Relaxed structures from a DFT study of an ordered monolayer of the carboxylic acid C5H10O2 (R-COOH → RCOO* + ½ H2, R = butyl) on bare Ta(110)

They can include metastable forms, forms that only their symmetry keeps from distorting, and reference structures, such as a clean host or a free molecule. Many lattices were held, and may come from another functional. Learned potentials proposed many of the starting structures, and made any amorphous part.

A slab (10 C, 18 H, 4 O and 20 Ta atoms), relaxed in rev-vdW-DF2 with the first 10 atoms held:
52
Lattice="-6.6556 2.6893 0 -0.9508 -5.3786 0 0 0 36" pbc="T T F"
Ta -2.852 -4.034 1
Ta -6.656 -1.345 1
Ta -3.803 -1.345 1
Ta -0.951 -1.345 1
Ta -4.754 1.345 1
Ta -4.754 -2.689 3.329
Ta -1.902 -2.689 3.329
Ta -5.705 0 3.329
Ta -2.852 0 3.329
Ta 0 0 3.329
Ta -2.854 -4.039 5.627
Ta -6.654 -1.349 5.608
Ta -3.791 -1.362 5.652
Ta -0.942 -1.327 5.707
Ta -4.75 1.33 5.669
Ta -4.733 -2.791 7.947
Ta -7.555 -2.573 7.945
Ta -5.759 -0.08 7.926
Ta -1.912 -2.719 8.018
Ta -2.817 -0.007 7.964
O -5.411 1.652 9.303
O -4.223 -0.261 9.52
O -1.365 -0.137 9.693
C -4.104 1.147 9.734
O -1.72 -2.305 10.143
C -1.373 -1.147 10.533
C -3.836 1.422 11.2
H -6.092 -2.223 11.272
H -3.722 -4.173 11.391
H -4.382 -1.829 11.389
C -5.138 -2.561 11.718
H -4.428 0.669 11.762
C -0.903 -0.903 11.932
H -0.67 0.169 12.033
H -6.608 1.229 12.044
H -2.049 -2.444 12.935
H -2.856 -0.87 12.87
C -1.878 -1.355 13.026
C -5.266 -2.57 13.244
H -6.722 -0.961 13.364
H -5.02 2.01 13.539
H -5.046 -0.427 13.62
H -4.298 -2.846 13.7
C -5.758 -1.245 13.82
C -1.355 -1.011 14.422
H -1.224 0.085 14.495
H -0.349 -1.448 14.555
H -5.905 -1.301 14.911
H -2.4 -2.592 15.504
C -2.274 -1.497 15.542
H -3.275 -1.043 15.462
H -1.868 -1.242 16.532

A slab (10 C, 18 H, 4 O and 20 Ta atoms), relaxed in rev-vdW-DF2 with the first 10 atoms held:
52
Lattice="-6.6556 2.6893 0 -0.9508 -5.3786 0 0 0 36" pbc="T T F"
Ta -2.852 -4.034 1
Ta -6.656 -1.345 1
Ta -3.803 -1.345 1
Ta -0.951 -1.345 1
Ta -4.754 1.345 1
Ta -4.754 -2.689 3.329
Ta -1.902 -2.689 3.329
Ta -5.705 0 3.329
Ta -2.852 0 3.329
Ta 0 0 3.329
Ta -0.963 -1.369 5.621
Ta -3.818 -1.336 5.612
Ta -2.831 -4.032 5.663
Ta -6.652 -1.348 5.685
Ta -4.735 1.39 5.663
Ta -2.881 -0.008 7.872
Ta -6.663 2.626 7.913
Ta -1.871 -2.707 7.961
Ta -5.679 0.11 8.02
Ta -4.71 -2.535 8.101
O -3.433 -3.779 9.313
O -1.217 -4.169 9.584
C -1.508 0.58 9.65
O -5.616 0.085 10.122
O -5.191 -2.116 10.168
H -1.204 -1.127 10.844
C -5.442 -1.015 10.765
H -2.859 -0.507 10.871
C -1.798 -0.198 10.919
H -2.909 -2.824 11.898
H -1.368 -4.69 12.323
H -4.307 -3.798 12.32
C -5.406 -0.983 12.268
C -1.499 0.474 12.261
H -5.592 1.157 12.445
H -4.336 -1.054 12.546
C -3.242 -3.637 12.568
H -5.862 -1.914 12.647
H -0.443 -2.404 12.735
C -6.01 0.254 12.925
H -1.704 -0.275 13.05
C -3.092 -3.229 14.035
H -2.032 -3.086 14.302
H -3.625 -2.294 14.27
C -5.731 0.277 14.43
H -4.638 0.201 14.588
H -3.49 -4.012 14.702
H -6.777 -2.939 14.694
H -6.166 -0.625 14.899
H -0.698 -1.085 15.048
C -6.258 1.526 15.134
H -6.006 1.519 16.206

A slab (10 C, 18 H, 4 O and 20 Ta atoms), relaxed in rev-vdW-DF2 with the first 10 atoms held:
52
Lattice="-6.6556 2.6893 0 -0.9508 -5.3786 0 0 0 36" pbc="T T F"
Ta -2.852 -4.034 1
Ta -6.656 -1.345 1
Ta -3.803 -1.345 1
Ta -0.951 -1.345 1
Ta -4.754 1.345 1
Ta -4.754 -2.689 3.329
Ta -1.902 -2.689 3.329
Ta -5.705 0 3.329
Ta -2.852 0 3.329
Ta 0 0 3.329
Ta -0.975 -1.362 5.608
Ta -4.732 1.349 5.608
Ta -2.823 -3.993 5.684
Ta -6.636 -1.349 5.664
Ta -3.8 -1.343 5.682
Ta -4.787 -2.708 7.948
Ta -0.089 -0.046 7.886
Ta -5.602 0.061 7.857
Ta -2.829 0.091 8.039
Ta -1.798 -2.582 8.185
O -0.927 -4.137 9.528
O -5.254 -1.276 9.491
C -6.358 -2.126 9.7
O -2.82 0.055 10.149
O -2.393 -2.146 10.204
C -2.663 -1.043 10.795
H -5.35 -3.532 10.914
C -6.238 -2.883 11.008
H -6.157 1.817 11.103
H -5.513 -1.077 11.934
H -1.374 -3.702 12.108
C -6.094 -1.966 12.234
C -2.718 -1.064 12.297
H -3.313 -1.947 12.59
H -1.689 -1.293 12.633
H -3.575 -4.316 12.655
H -4.26 0.403 12.68
C -0.752 -4.207 12.868
H -5.493 -2.485 13.002
C -3.222 0.196 12.989
H -1.313 -5.103 13.191
H -6.633 0.305 13.79
C -7.177 -0.612 14.079
C -3.159 0.061 14.513
H -1.466 -2.995 14.555
H -6.568 -1.124 14.844
H -3.759 -0.815 14.822
H -2.119 -0.159 14.817
H -4.013 -3.188 14.975
H -4.71 1.518 15.005
C -3.656 1.303 15.251
H -3.586 1.18 16.342

A slab (5 C, 9 H, 2 O and 12 Ta atoms), relaxed in rev-vdW-DF2 with the first 6 atoms held:
28
Lattice="4.754 2.6893 0 -3.8032 2.6893 0 0 0 36" pbc="T T F"
Ta -1.902 1.345 1
Ta 0.951 1.345 1
Ta 0 4.034 1
Ta 0 0 3.329
Ta -0.951 2.689 3.329
Ta 1.902 2.689 3.329
Ta 2.86 4.012 5.61
Ta 0.963 1.334 5.672
Ta 0.006 4.025 5.665
Ta -0.979 2.612 7.893
Ta 1.937 2.708 7.955
Ta 0.887 5.322 8.008
O 0.52 3.61 9.381
O 2.05 1.197 9.45
C 3.284 1.858 9.759
H -0.18 1.311 11.067
C 3.302 2.254 11.212
H 2.364 2.816 11.373
H -3.126 2.537 11.565
C -0.272 0.403 11.694
H -0.583 4.014 11.813
H 0.79 2.591 13.126
C -0.456 0.8 13.163
H -1.419 1.336 13.266
H 1.638 1.135 13.687
C 0.673 1.667 13.716
H 4.2 2.575 13.778
H 0.481 1.959 14.761

A slab (5 C, 9 H, 2 O and 12 Ta atoms), relaxed in rev-vdW-DF2 with the first 6 atoms held:
28
Lattice="4.754 2.6893 0 -3.8032 2.6893 0 0 0 36" pbc="T T F"
Ta -1.902 1.345 1
Ta 0.951 1.345 1
Ta 0 4.034 1
Ta 0 0 3.329
Ta -0.951 2.689 3.329
Ta 1.902 2.689 3.329
Ta 0.977 1.342 5.611
Ta -1.885 1.335 5.672
Ta 0.014 4.035 5.663
Ta 0.06 0.054 7.909
Ta 1.905 2.644 7.957
Ta -0.916 2.768 7.991
O 0.61 3.708 9.33
O 3.332 3.016 9.5
C -0.647 4.315 9.752
C -0.952 4.006 11.199
H -1.045 2.908 11.307
H 1.857 1.741 11.432
H 1.11 4.183 11.833
H 3.959 2.969 12.044
C 0.118 4.558 12.15
C -0.119 4.192 13.615
H -0.126 3.091 13.721
H 2.678 1.845 13.924
H 1.952 4.46 14.248
H -0.02 0.519 14.476
C 0.941 4.796 14.536
H 0.78 4.516 15.588

A slab (5 C, 9 H, 2 O and 12 Ta atoms), relaxed in rev-vdW-DF2 with the first 6 atoms held:
28
Lattice="4.754 2.6893 0 -3.8032 2.6893 0 0 0 36" pbc="T T F"
Ta -1.902 1.345 1
Ta 0.951 1.345 1
Ta 0 4.034 1
Ta 0 0 3.329
Ta -0.951 2.689 3.329
Ta 1.902 2.689 3.329
Ta -1.885 1.374 5.622
Ta 0.944 1.328 5.686
Ta 0.002 4.028 5.653
Ta 1.908 2.769 7.854
Ta -0.921 2.662 7.983
Ta 4.727 2.682 8.071
O -0.607 4.386 9.326
O -2.401 3.03 9.588
C 1.778 1.709 9.804
H 2.677 4.008 11.161
C 1.627 2.107 11.254
H 0.611 2.525 11.386
H 3.679 2.641 11.679
C 2.674 3.093 11.779
H 1.664 1.177 11.855
C 2.419 3.458 13.244
H -1.083 2.56 13.272
H 1.45 3.987 13.324
H -0.258 1.091 13.831
C -1.221 1.627 13.844
H 2.308 2.532 13.841
H -1.438 1.905 14.887

A slab (10 C, 18 H, 4 O and 28 Ta atoms), relaxed in rev-vdW-DF2 with the first 14 atoms held:
60
Lattice="-9.5081 2.6893 0 -0.9508 -5.3786 0 0 0 36" pbc="T T F"
Ta -2.852 -4.034 1
Ta -9.508 -1.345 1
Ta -6.656 -1.345 1
Ta -3.803 -1.345 1
Ta -0.951 -1.345 1
Ta -7.606 1.345 1
Ta -4.754 1.345 1
Ta -7.606 -2.689 3.329
Ta -4.754 -2.689 3.329
Ta -1.902 -2.689 3.329
Ta -8.557 0 3.329
Ta -5.705 0 3.329
Ta -2.852 0 3.329
Ta 0 0 3.329
Ta -9.513 -1.34 5.63
Ta -4.743 1.342 5.622
Ta -2.843 -4.021 5.666
Ta -6.654 -1.333 5.671
Ta -3.783 -1.349 5.662
Ta -0.967 -1.346 5.651
Ta -7.632 1.346 5.665
Ta -1.014 -5.334 7.818
Ta -4.703 -2.784 7.846
Ta -7.646 -2.636 7.918
Ta -5.606 0.03 7.933
Ta -8.585 -0.006 7.992
Ta -2.8 0.006 8.1
Ta -1.901 -2.669 8.156
O -5.949 -1.74 9.237
O -7.163 0.17 9.556
C -7.269 -1.238 9.679
O -2.29 -2.436 10.228
O -2.947 -0.296 10.165
H -9.724 -1.561 10.724
C -2.788 -1.399 10.8
H -7.51 -2.87 11.011
C -7.6 -1.766 11.056
C -8.998 -1.392 11.545
H -6.827 -1.412 11.768
H -9.045 -0.309 11.769
H -4.965 -0.197 11.843
C -3.277 -1.489 12.218
H -3.802 -2.458 12.315
H -2.051 -4.603 12.431
H -8.452 2.096 12.489
C -4.187 -0.328 12.618
H -3.608 0.613 12.617
C -9.428 -2.211 12.763
H -2.401 -1.558 12.89
C -1.318 -4.528 13.253
H -1.343 -3.49 13.622
H -8.694 -2.085 13.582
H -6.655 0.609 13.559
H -5.367 -1.509 13.992
C -4.847 -0.532 13.98
H -0.699 0.197 14.077
H -6.305 -3.812 14.299
C -5.845 0.579 14.307
H -4.071 -0.589 14.766
H -6.303 0.44 15.298

A slab (10 C, 18 H, 4 O and 28 Ta atoms), relaxed in rev-vdW-DF2 with the first 14 atoms held:
60
Lattice="8.5572 8.0679 0 -3.8032 2.6893 0 0 0 36" pbc="T T F"
Ta -1.902 1.345 1
Ta 0.951 1.345 1
Ta 0 4.034 1
Ta 2.852 4.034 1
Ta 1.902 6.723 1
Ta 4.754 6.723 1
Ta 3.803 9.412 1
Ta 0 0 3.329
Ta -0.951 2.689 3.329
Ta 1.902 2.689 3.329
Ta 0.951 5.379 3.329
Ta 3.803 5.379 3.329
Ta 2.852 8.068 3.329
Ta 5.705 8.068 3.329
Ta -1.897 1.347 5.602
Ta 0.952 1.332 5.603
Ta 4.745 6.725 5.588
Ta 0.029 4.044 5.686
Ta 2.859 4.034 5.74
Ta 1.888 6.714 5.7
Ta 3.799 9.411 5.668
Ta 5.698 8.066 7.741
Ta -0.999 2.627 7.825
Ta 1.799 2.545 7.927
Ta 3.849 5.483 7.951
Ta -3.764 2.717 8.14
Ta 1.005 5.367 8.074
Ta 2.928 8.151 8.15
O 3.931 4.047 9.525
O 1.583 3.886 9.553
C 2.699 4.695 9.82
O 3.123 8.608 10.183
O 4.458 10.415 10.186
C 3.725 9.565 10.8
H 2.546 6.397 11.14
C 2.675 5.306 11.225
H 2.018 2.665 11.646
H 0.606 4.836 11.619
H 3.672 5.134 11.666
C 1.578 4.732 12.13
H 5.181 6.928 12.181
C 7.336 7.024 12.284
H -0.309 2.684 12.549
C 1.786 3.272 12.539
H 7.451 8.095 12.523
H 2.143 8.082 12.581
C 5.997 6.478 12.779
H 4.373 9.199 12.792
H 1.517 5.358 13.041
C 0.558 2.683 13.233
H 2.667 3.199 13.204
H 0.737 1.643 13.554
H 0.28 3.268 14.127
H 3.574 6.626 14.162
C 5.751 6.742 14.264
H 5.794 7.83 14.457
H 4.361 5.09 14.582
C 4.408 6.182 14.732
H 6.57 6.296 14.858
H 4.232 6.383 15.799

A slab (10 C, 18 H, 4 O and 28 Ta atoms), relaxed in rev-vdW-DF2 with the first 14 atoms held:
60
Lattice="8.5572 8.0679 0 -3.8032 2.6893 0 0 0 36" pbc="T T F"
Ta -1.902 1.345 1
Ta 0.951 1.345 1
Ta 0 4.034 1
Ta 2.852 4.034 1
Ta 1.902 6.723 1
Ta 4.754 6.723 1
Ta 3.803 9.412 1
Ta 0 0 3.329
Ta -0.951 2.689 3.329
Ta 1.902 2.689 3.329
Ta 0.951 5.379 3.329
Ta 3.803 5.379 3.329
Ta 2.852 8.068 3.329
Ta 5.705 8.068 3.329
Ta 0.96 1.337 5.629
Ta -1.902 1.351 5.626
Ta 1.901 6.728 5.628
Ta 4.738 6.711 5.618
Ta 0.013 4.03 5.675
Ta 2.854 4.038 5.695
Ta 3.793 9.413 5.69
Ta 5.67 8.066 7.754
Ta -0.998 2.634 7.863
Ta 1.004 5.421 7.948
Ta 1.873 2.604 7.951
Ta 3.78 5.396 7.987
Ta -3.765 2.724 8.122
Ta 2.852 8.094 8.107
O 3.429 3.652 9.356
O 1.177 3.995 9.497
C 2.423 4.62 9.741
O 3.075 8.575 10.139
O 4.395 10.392 10.156
C 3.654 9.541 10.76
H 2.533 6.239 11.149
C 2.587 5.138 11.169
H 1.817 2.53 11.498
H 3.609 4.875 11.498
H 0.537 4.784 11.71
C 1.533 4.584 12.137
H 5.077 6.852 12.091
C 7.226 7.016 12.238
C 1.666 3.09 12.438
H -0.457 2.621 12.51
H 2.076 8.034 12.527
H 7.297 8.094 12.461
C 5.893 6.434 12.711
H 4.268 9.23 12.776
H 2.569 2.919 13.052
H 1.588 5.155 13.084
C 0.435 2.533 13.154
H 0.567 1.47 13.411
H 3.441 6.554 14.048
H 0.23 3.083 14.089
C 5.612 6.709 14.187
H 5.628 7.8 14.369
H 4.247 5.034 14.49
C 4.271 6.127 14.635
H 6.428 6.288 14.803
H 4.072 6.331 15.698
